Relaxed surfaces of V2B3 (Cmcm)

Miller indices refer to the conventional cell with roughly a = 3.0 Å, b = 18.3 Å, c = 3.0 Å. A slab's termination, or an adsorbate's site, needn't be the most stable one. Unless it was free, the lattice is the bulk crystal's, which may come from another functional.

A (010) slab (12 B and 8 V atoms), relaxed in r2SCAN:
20
Lattice="2.9697 0 0 0 3.022 0 0 0 31.2494" pbc="T T F"
V 0.742 0 7.349
B 2.227 1.511 7.92
B 0.742 1.511 8.855
V 2.227 0 9.759
B 0.742 1.511 10.606
B 2.227 1.511 11.47
V 0.742 0 12.337
B 2.227 1.511 13.198
B 0.742 1.511 14.14
V 2.227 0 14.798
V 0.742 1.511 16.451
B 2.227 0 17.11
B 0.742 0 18.052
V 2.227 1.511 18.912
B 0.742 0 19.779
B 2.227 0 20.643
V 0.742 1.511 21.49
B 2.227 0 22.394
B 0.742 0 23.33
V 2.227 1.511 23.9

A (111) slab (30 B and 20 V atoms), relaxed in r2SCAN:
50
Lattice="4.2369 0 0 -1.0777 9.2295 0 0 0 24.5239" pbc="T T F"
B -0.456 6.686 7.32
V 1.606 7.49 7.549
B -0.441 8.324 7.485
B 0.606 2.731 7.915
V 2.67 3.337 8.05
B 2.691 5.59 8.031
V 0.581 4.95 8.195
B 2.684 9.16 8.427
V 1.643 0.736 8.741
B 3.766 1.615 8.668
B 1.689 6.407 9.389
V -0.443 7.27 9.535
B 1.701 8.143 9.576
B 2.759 2.381 9.978
V 0.624 3.076 10.085
V 2.747 4.694 10.239
B 0.63 5.375 10.337
B 0.624 8.873 10.714
V 3.818 0.499 10.815
B 1.699 1.354 10.912
B -0.405 6.178 11.508
V 1.711 7.04 11.591
B -0.403 7.888 11.698
B 0.671 2.161 12.095
V 2.782 2.832 12.173
V 0.673 4.453 12.351
B 2.784 5.124 12.429
B 2.781 8.627 12.826
V 1.744 0.245 12.933
B 3.86 1.107 13.016
B 1.756 5.931 13.612
V -0.362 6.786 13.709
B 1.753 7.641 13.81
B 2.825 1.91 14.186
V 0.708 2.591 14.284
V 2.831 4.209 14.439
B 0.697 4.904 14.546
B 0.676 8.371 14.948
V 3.898 0.015 14.989
B 1.766 0.878 15.135
V 1.812 6.549 15.783
B -0.311 5.67 15.856
B -0.307 7.355 16.097
V 2.874 2.335 16.329
B 0.765 1.695 16.492
V 0.786 3.948 16.474
B 2.849 4.554 16.609
B 2.818 8.19 17.039
V 0.772 9.024 16.974
B 3.911 0.599 17.204

A (171) slab (42 B and 28 V atoms), relaxed in r2SCAN with the first 27 atoms held:
70
Lattice="4.2369 0 0 0.9297 11.7907 0 0 0 25.8264" pbc="T T F"
B 1.672 6.542 10.884
B 2.676 11.582 10.873
B 0.631 5.145 11.117
B 1.635 10.185 11.106
V 3.791 7.057 11.301
V 3.865 0.462 11.416
B 2.787 2.472 11.679
B 1.746 1.133 11.958
V 0.668 3.142 12.221
V 1.672 8.338 12.337
B 3.828 5.211 12.532
B 4.831 10.25 12.52
B 2.787 3.813 12.764
B 3.791 8.853 12.753
V 1.709 5.725 12.948
V 2.713 10.921 13.063
B 0.705 1.14 13.326
B 4.831 11.592 13.605
V 2.824 1.811 13.868
V 3.828 7.006 13.984
B 1.746 3.879 14.179
B 2.75 8.918 14.168
B 0.705 2.482 14.411
B 1.709 7.521 14.4
V 3.865 4.394 14.595
V 4.868 9.589 14.71
B 3.791 11.599 14.973
V 2.696 0.577 7.491
V 2.651 7.244 7.476
B 1.679 2.439 7.6
B 1.627 9.168 7.658
B 0.593 1.175 7.795
B 4.8 7.81 7.761
V 3.705 9.682 8.117
V 3.738 3.125 8.251
B 2.729 5.187 8.341
B 1.633 3.885 8.458
V 0.59 5.834 8.959
V 1.619 11.024 8.96
B 3.822 1.142 9.229
B 3.788 7.865 9.255
B 2.723 6.467 9.483
B 3.714 11.534 9.45
V 1.655 8.37 9.703
V 1.706 1.818 9.801
B 0.646 3.823 9.998
B 3.825 2.487 10.314
V 2.752 4.478 10.569
V 3.751 9.683 10.67
B 2.753 10.246 15.278
V 0.75 0.462 15.474
V 1.733 5.695 15.601
B 3.902 2.538 15.831
B 0.661 7.596 15.815
B 2.873 1.141 16.062
B 3.837 6.2 16.062
V 1.768 3.039 16.317
V 2.771 8.248 16.295
B 1.75 10.245 16.722
B 0.714 8.913 17.022
V 3.882 10.899 17.082
V 3.883 4.365 17.178
B 1.867 1.093 17.484
B 1.708 4.845 17.638
B 2.795 6.171 17.726
B 1.697 11.626 17.689
V 4.007 1.69 17.802
V 0.655 6.903 17.863
B 3.783 8.896 18.205
B 2.833 7.645 18.451

A (150) slab (30 B and 20 V atoms), relaxed in r2SCAN:
50
Lattice="2.9697 0 0 0 11.8802 0 0 0 26.1027" pbc="T T F"
V 0.742 1.954 7.472
B 0.742 4.166 7.499
B 2.227 3.472 7.853
V 2.227 5.723 8.16
B 2.227 8.072 8.162
B 0.742 7.372 8.431
B 0.742 0.046 8.763
V 0.742 9.575 8.851
B 2.227 11.229 9.165
V 2.227 1.586 9.419
V 0.742 3.864 9.654
B 0.742 6.068 9.752
B 2.227 5.336 10.357
V 2.227 7.661 10.408
B 2.227 9.958 10.442
B 0.742 9.276 11.007
B 0.742 2.016 11.068
V 0.742 11.555 11.06
B 2.227 1.299 11.652
V 2.227 3.509 11.807
V 0.742 5.75 11.956
B 0.742 7.955 12.108
B 2.227 7.232 12.693
V 2.227 9.581 12.734
B 2.227 11.863 12.773
B 0.742 11.198 13.33
V 0.742 1.6 13.369
B 0.742 3.95 13.41
B 2.227 3.226 13.995
V 2.227 5.431 14.146
V 0.742 7.673 14.295
B 0.742 9.882 14.451
B 2.227 9.165 15.035
V 2.227 11.507 15.042
B 2.227 1.905 15.096
B 0.742 1.224 15.661
V 0.742 3.52 15.694
B 0.742 5.845 15.746
B 2.227 5.113 16.351
V 2.227 7.317 16.449
V 0.742 9.596 16.684
B 0.742 11.833 16.938
V 2.227 1.607 17.252
B 2.227 11.136 17.339
B 2.227 3.81 17.672
B 0.742 3.109 17.941
V 0.742 5.458 17.943
B 0.742 7.709 18.25
B 2.227 7.016 18.604
V 2.227 9.227 18.631

A (241) slab (48 B and 32 V atoms), relaxed in r2SCAN:
80
Lattice="6.6639 0 0 1.9615 9.5559 0 0 0 24.8127" pbc="T T F"
V 2.842 0.253 7.467
V 4.087 2.793 7.5
B 5.457 6.041 7.718
B 6.084 2.009 7.837
B 6.743 8.743 7.767
B 5.414 7.723 7.949
B 4.828 0.847 7.968
B 4.136 5.044 8.021
V 6.024 4.146 8.471
V 7.308 6.744 8.586
V 1.391 2.34 8.685
B 2.691 5.675 8.734
V 2.012 9.416 8.687
B 4.017 8.346 8.815
B 3.427 1.541 9.107
B 1.388 4.617 9.171
B 2.699 7.338 9.219
B 2.086 0.44 9.465
V 3.408 3.777 9.68
V 4.704 6.352 9.796
V 6.044 9.001 9.899
V 5.413 2.007 9.963
B 6.747 5.309 10.171
B 8.081 7.971 10.258
B 0.762 1.15 10.399
B 5.411 4.236 10.564
B 6.732 6.969 10.668
B 6.091 0.071 10.764
V 0.757 3.378 10.998
V 2.074 5.952 11.045
V 2.765 1.613 11.225
V 3.399 8.619 11.168
B 4.077 4.939 11.459
B 5.407 7.61 11.568
B 4.778 0.778 11.693
B 2.76 3.847 11.837
B 4.081 6.588 11.954
B 5.411 9.252 12.06
V 4.769 3.008 12.289
V 6.079 5.575 12.349
V 6.786 1.234 12.523
V 7.437 8.223 12.464
B 1.442 4.546 12.753
B 2.771 7.21 12.859
B 2.131 0.395 12.976
B 6.776 3.464 13.12
B 1.446 6.188 13.245
B 2.775 8.859 13.354
V 2.126 2.628 13.588
V 3.453 5.179 13.645
V 4.133 0.864 13.814
V 4.778 7.846 13.768
B 5.463 4.171 14.049
B 6.784 6.828 14.145
B 6.144 0.006 14.249
B 4.129 3.092 14.414
B 5.435 5.826 14.555
B 6.769 8.489 14.642
V 6.141 2.235 14.849
V 7.472 4.797 14.913
V 2.148 7.446 15.016
V 1.483 0.465 15.133
B 2.805 3.801 15.347
B 4.153 6.46 15.593
B 5.464 9.181 15.642
B 1.464 2.701 15.706
B 2.835 5.452 15.998
V 3.5 1.902 16.128
V 4.841 4.382 16.126
B 4.161 8.123 16.079
V 6.208 7.054 16.227
V 5.531 0.096 16.342
B 6.727 3.395 16.845
B 2.716 8.754 16.791
B 1.438 6.075 16.864
B 5.471 2.233 16.976
B 6.773 5.055 17.046
B 8.059 7.757 17.095
V 0.804 1.449 17.312
V 2.049 3.988 17.346
